Relaxed crystal structures

CsPt3Ga4 (P4/mmm), relaxed in r2SCAN:
{"group": "P4/mmm", "cell": {"a": 4.34, "c": 9.783}, "sites": [["Cs", "1a", 0, 0, 0], ["Pt", "2h", 0.5, 0.5, 0.2355], ["Ga", "4i", 0, 0.5, 0.3556], ["Pt", "1b", 0, 0, 0.5]]}

CsPt3In4 (P4/mmm), relaxed in r2SCAN:
{"group": "P4/mmm", "cell": {"a": 4.636, "c": 9.859}, "sites": [["Cs", "1a", 0, 0, 0], ["Pt", "2h", 0.5, 0.5, 0.2073], ["In", "4i", 0, 0.5, 0.3415], ["Pt", "1b", 0, 0, 0.5]]}

CsPt4Cd4 (P4/mmm), relaxed in r2SCAN:
{"group": "P4/mmm", "cell": {"a": 4.692, "c": 8.746}, "sites": [["Cs", "1a", 0, 0, 0], ["Pt", "2h", 0.5, 0.5, 0.1477], ["Cd", "4i", 0, 0.5, 0.3216], ["Pt", "1b", 0, 0, 0.5], ["Pt", "1d", 0.5, 0.5, 0.5]]}

CsPt4Sn4 (P4/mmm), no spin, relaxed in r2SCAN:
{"group": "P4/mmm", "cell": {"a": 4.833, "c": 8.63}, "sites": [["Cs", "1a", 0, 0, 0], ["Pt", "2h", 0.5, 0.5, 0.1598], ["Sn", "4i", 0, 0.5, 0.3149], ["Pt", "1b", 0, 0, 0.5], ["Pt", "1d", 0.5, 0.5, 0.5]]}

CsPt2Cd3 (P6/mmm), relaxed in r2SCAN:
{"group": "P6/mmm", "cell": {"a": 6.866, "c": 3.739}, "sites": [["Cs", "1a", 0, 0, 0], ["Pt", "2c", "1/3", "2/3", 0], ["Cd", "3g", 0.5, 0, 0.5]]}

CsPt2Cd3 (Cmcm), relaxed in r2SCAN:
{"group": "Cmcm", "cell": {"a": 12.09, "b": 8.672, "c": 5.839}, "sites": [["Cs", "4c", 0, 0.1389, 0.25], ["Pt", "8e", 0.3113, 0, 0], ["Cd", "4c", 0, 0.5593, 0.25], ["Cd", "8g", 0.2157, 0.7676, 0.25]]}

RbPt2Zn3 (Cmcm), relaxed in r2SCAN:
{"group": "Cmcm", "cell": {"a": 11.103, "b": 7.991, "c": 5.603}, "sites": [["Rb", "4c", 0, 0.1322, 0.25], ["Pt", "8e", 0.3115, 0, 0], ["Zn", "4c", 0, 0.5519, 0.25], ["Zn", "8g", 0.2213, 0.7641, 0.25]]}

CsPt2Zn3 (Cmcm), relaxed in r2SCAN:
{"group": "Cmcm", "cell": {"a": 11.597, "b": 7.965, "c": 5.601}, "sites": [["Cs", "4c", 0, 0.1312, 0.25], ["Pt", "8e", 0.3178, 0, 0], ["Zn", "4c", 0, 0.5504, 0.25], ["Zn", "8g", 0.2261, 0.7632, 0.25]]}

CsPt5Ga8 (P4/mmm), relaxed in r2SCAN:
{"group": "P4/mmm", "cell": {"a": 4.254, "c": 15.861}, "sites": [["Cs", "1a", 0, 0, 0], ["Pt", "2h", 0.5, 0.5, 0.1458], ["Ga", "4i", 0, 0.5, 0.2245], ["Pt", "2g", 0, 0, 0.3155], ["Ga", "4i", 0, 0.5, 0.4076], ["Pt", "1d", 0.5, 0.5, 0.5]]}

CsPt5Ga8 (P-3m1), relaxed in r2SCAN:
{"group": "P-3m1", "cell": {"a": 4.221, "c": 18.187}, "sites": [["Cs", "1a", 0, 0, 0], ["Pt", "1b", 0, 0, 0.5], ["Ga", "2d", "1/3", "2/3", 0.5462], ["Ga", "2c", 0, 0, 0.6393], ["Pt", "2d", "1/3", "2/3", 0.6864], ["Ga", "2d", "1/3", "2/3", 0.2576], ["Pt", "2c", 0, 0, 0.7914], ["Ga", "2d", "1/3", "2/3", 0.8379]]}

Pt2Ga3 (P-3m1), no spin, relaxed in r2SCAN:
{"group": "P-3m1", "cell": {"a": 4.243, "c": 5.246}, "sites": [["Ga", "1a", 0, 0, 0], ["Pt", "2d", "1/3", "2/3", 0.1654], ["Ga", "2d", "1/3", "2/3", 0.6432]]}

CsPt5Ga8 (P4/mbm), relaxed in r2SCAN:
{"group": "P4/mbm", "cell": {"a": 5.79, "c": 17.107}, "sites": [["Cs", "2d", 0, 0.5, 0], ["Pt", "4e", 0, 0, 0.1523], ["Ga", "8k", 0.1618, 0.6618, 0.2245], ["Pt", "4e", 0, 0, 0.3228], ["Ga", "8k", 0.2495, 0.7495, 0.4089], ["Pt", "2c", 0, 0.5, 0.5]]}
